Relaxed surfaces of Ca2SnO4 (Pbam)

Miller indices refer to the conventional cell with roughly a = 5.8 Å, b = 9.7 Å, c = 3.3 Å. A slab's termination, or an adsorbate's site, needn't be the most stable one. Unless it was free, the lattice is the bulk crystal's, which may come from another functional.

A (111) slab with H added as an adsorbate (12 Ca, 1 H, 24 O and 6 Sn atoms, net moment 1 μB), relaxed in r2SCAN with the first 14 atoms held:
43
Lattice="6.607 0 0 1.6145 10.123 0 0 0 22.2603" pbc="T T F"
O 0.899 2.369 6.266
O 3.731 3.74 6.608
Ca 2.038 7.489 6.61
Ca 5.289 2.134 6.728
O 7.761 9.519 6.724
O 6.451 7.064 6.98
O 3.568 0.657 7.306
Sn 1.835 3.759 7.269
Sn 5.933 8.961 7.383
Ca 4.72 5.584 7.472
Ca 1.288 0.549 7.638
O 3.94 8.207 7.705
O 2.318 5.643 7.921
O 6.464 4.228 8.144
O 5.981 1.454 8.92
O 2.05 2.844 9.11
Ca 7.091 6.385 9.221
O 6.143 8.734 9.403
Ca 3.731 1.349 9.585
O 4.818 6.218 9.768
Sn 6.659 3.095 9.908
Sn 4.178 8.143 9.874
O 3.513 10.045 9.956
Ca 3.031 4.779 10.215
O 2.225 7.482 10.325
Ca 7.871 9.857 10.472
O 4.735 3.318 10.813
O 0.763 4.745 10.877
O 4.351 0.435 11.673
O 0.331 2.011 11.685
Ca 5.448 5.691 12.018
O 4.414 8.049 12.036
Ca 2.022 0.58 12.274
Sn 2.413 7.324 12.364
O 3.186 5.507 12.492
Sn 4.952 2.197 12.614
O 1.9 9.23 12.714
Ca 1.489 4.043 12.995
O 7.189 6.787 13.032
O 3.001 2.45 13.146
Ca 6.325 8.854 13.14
O 5.814 3.983 13.61
H 5.209 4.166 14.335

A (111) slab with H added as an adsorbate (12 Ca, 1 H, 24 O and 6 Sn atoms, net moment 1 μB), relaxed in r2SCAN with the first 14 atoms held:
43
Lattice="6.607 0 0 1.6145 10.123 0 0 0 22.2603" pbc="T T F"
O 0.899 2.369 6.266
O 3.731 3.74 6.608
Ca 2.038 7.489 6.61
Ca 5.289 2.134 6.728
O 7.761 9.519 6.724
O 6.451 7.064 6.98
O 3.568 0.657 7.306
Sn 1.835 3.759 7.269
Sn 5.933 8.961 7.383
Ca 4.72 5.584 7.472
Ca 1.288 0.549 7.638
O 3.94 8.207 7.705
O 2.318 5.643 7.921
O 6.464 4.228 8.144
O 5.991 1.418 8.911
O 2.041 2.82 9.095
Ca 7.118 6.424 9.255
O 6.147 8.761 9.416
Ca 3.73 1.319 9.556
O 4.847 6.214 9.753
Sn 6.662 3.078 9.863
Sn 4.166 8.117 9.917
O 3.511 10.03 9.983
Ca 3.001 4.838 10.183
Ca 7.874 9.856 10.54
O 4.669 3.316 10.602
O 2.299 7.389 10.552
O 0.757 4.726 10.844
O 6.871 2.016 11.668
O 4.388 0.547 11.832
Ca 5.565 5.745 11.992
O 4.561 8.045 12.004
Ca 2.011 0.605 12.283
Sn 4.842 2.43 12.445
O 3.241 5.289 12.496
Sn 2.548 7.418 12.705
O 1.869 9.349 12.747
Ca 1.278 3.944 12.986
O 7.247 6.762 13.055
O 2.956 2.467 13.161
H 3.705 4.855 13.237
Ca 6.353 8.809 13.196
O 5.657 3.916 13.429

A (111) slab with H added as an adsorbate (12 Ca, 1 H, 24 O and 6 Sn atoms, net moment 1 μB), relaxed in r2SCAN with the first 14 atoms held:
43
Lattice="6.607 0 0 1.6145 10.123 0 0 0 22.2603" pbc="T T F"
O 0.899 2.369 6.266
O 3.731 3.74 6.608
Ca 2.038 7.489 6.61
Ca 5.289 2.134 6.728
O 7.761 9.519 6.724
O 6.451 7.064 6.98
O 3.568 0.657 7.306
Sn 1.835 3.759 7.269
Sn 5.933 8.961 7.383
Ca 4.72 5.584 7.472
Ca 1.288 0.549 7.638
O 3.94 8.207 7.705
O 2.318 5.643 7.921
O 6.464 4.228 8.144
O 5.982 1.433 8.908
O 2.047 2.829 9.102
Ca 7.096 6.41 9.27
O 6.151 8.75 9.408
Ca 3.739 1.335 9.566
O 4.834 6.204 9.758
Sn 6.67 3.078 9.876
Sn 4.174 8.107 9.885
O 3.54 10.024 9.973
Ca 2.986 4.855 10.191
O 2.268 7.436 10.525
Ca 7.899 9.836 10.5
O 4.694 3.336 10.698
O 7.335 4.728 10.875
O 0.328 1.944 11.628
O 4.445 0.519 11.791
O 4.592 8.059 11.99
Ca 5.426 5.526 12.088
Ca 2.032 0.534 12.269
O 3.163 5.379 12.422
Sn 4.927 2.373 12.505
Sn 2.686 7.331 12.648
O 1.864 9.218 12.727
Ca 1.481 3.86 12.962
O 3.054 2.306 13.233
Ca 6.342 8.877 13.16
O 7.078 6.673 13.35
O 5.872 3.763 13.509
H 7.178 6.403 14.27

A (111) slab with H added as an adsorbate (12 Ca, 1 H, 24 O and 6 Sn atoms, net moment 1 μB), relaxed in r2SCAN with the first 14 atoms held:
43
Lattice="6.607 0 0 1.6145 10.123 0 0 0 22.2603" pbc="T T F"
O 0.899 2.369 6.266
O 3.731 3.74 6.608
Ca 2.038 7.489 6.61
Ca 5.289 2.134 6.728
O 7.761 9.519 6.724
O 6.451 7.064 6.98
O 3.568 0.657 7.306
Sn 1.835 3.759 7.269
Sn 5.933 8.961 7.383
Ca 4.72 5.584 7.472
Ca 1.288 0.549 7.638
O 3.94 8.207 7.705
O 2.318 5.643 7.921
O 6.464 4.228 8.144
O 5.978 1.457 8.922
O 2.051 2.846 9.109
Ca 7.094 6.384 9.226
O 6.147 8.733 9.402
Ca 3.728 1.353 9.584
O 4.823 6.218 9.77
Sn 6.658 3.095 9.914
Sn 4.182 8.14 9.873
O 3.517 10.042 9.953
Ca 3.033 4.788 10.207
O 2.232 7.48 10.325
Ca 7.877 9.86 10.471
O 4.737 3.323 10.832
O 0.769 4.747 10.876
O 4.359 0.434 11.669
O 0.344 2.008 11.679
Ca 5.457 5.683 12.037
O 4.419 8.045 12.043
Ca 2.025 0.571 12.278
Sn 2.418 7.322 12.365
O 3.19 5.505 12.49
Sn 4.958 2.188 12.626
O 1.907 9.227 12.72
Ca 1.507 4.023 12.992
O 7.195 6.792 13.032
Ca 6.331 8.853 13.143
O 3.011 2.422 13.172
O 5.853 3.977 13.621
H 5.335 4.093 14.422

A (111) slab (12 Ca, 24 O and 6 Sn atoms), relaxed in r2SCAN with the first 14 atoms held:
42
Lattice="6.607 0 0 1.6145 10.123 0 0 0 22.2603" pbc="T T F"
O 0.899 2.369 6.266
O 3.731 3.74 6.608
Ca 2.038 7.489 6.61
Ca 5.289 2.134 6.728
O 7.761 9.519 6.724
O 6.451 7.064 6.98
O 3.568 0.657 7.306
Sn 1.835 3.759 7.269
Sn 5.933 8.961 7.383
Ca 4.72 5.584 7.472
Ca 1.288 0.549 7.638
O 3.94 8.207 7.705
O 2.318 5.643 7.921
O 6.464 4.228 8.144
O 5.983 1.432 8.901
O 2.05 2.818 9.092
Ca 7.08 6.384 9.248
O 6.137 8.774 9.421
Ca 3.735 1.332 9.568
O 4.824 6.226 9.78
Sn 6.676 3.072 9.881
Sn 4.18 8.133 9.881
O 3.537 10.041 9.984
Ca 3.011 4.813 10.193
O 2.222 7.493 10.342
Ca 7.888 9.883 10.513
O 4.696 3.327 10.672
O 0.763 4.712 10.862
O 6.89 1.918 11.62
O 4.428 0.501 11.841
Ca 5.458 5.595 12.124
O 4.418 8.06 12.058
Ca 2.026 0.558 12.292
Sn 2.426 7.305 12.379
Sn 4.911 2.385 12.494
O 3.177 5.486 12.456
O 1.909 9.203 12.782
Ca 1.457 4.005 13.032
O 7.205 6.75 13.039
O 3.016 2.402 13.159
Ca 6.321 8.779 13.152
O 5.847 3.775 13.498
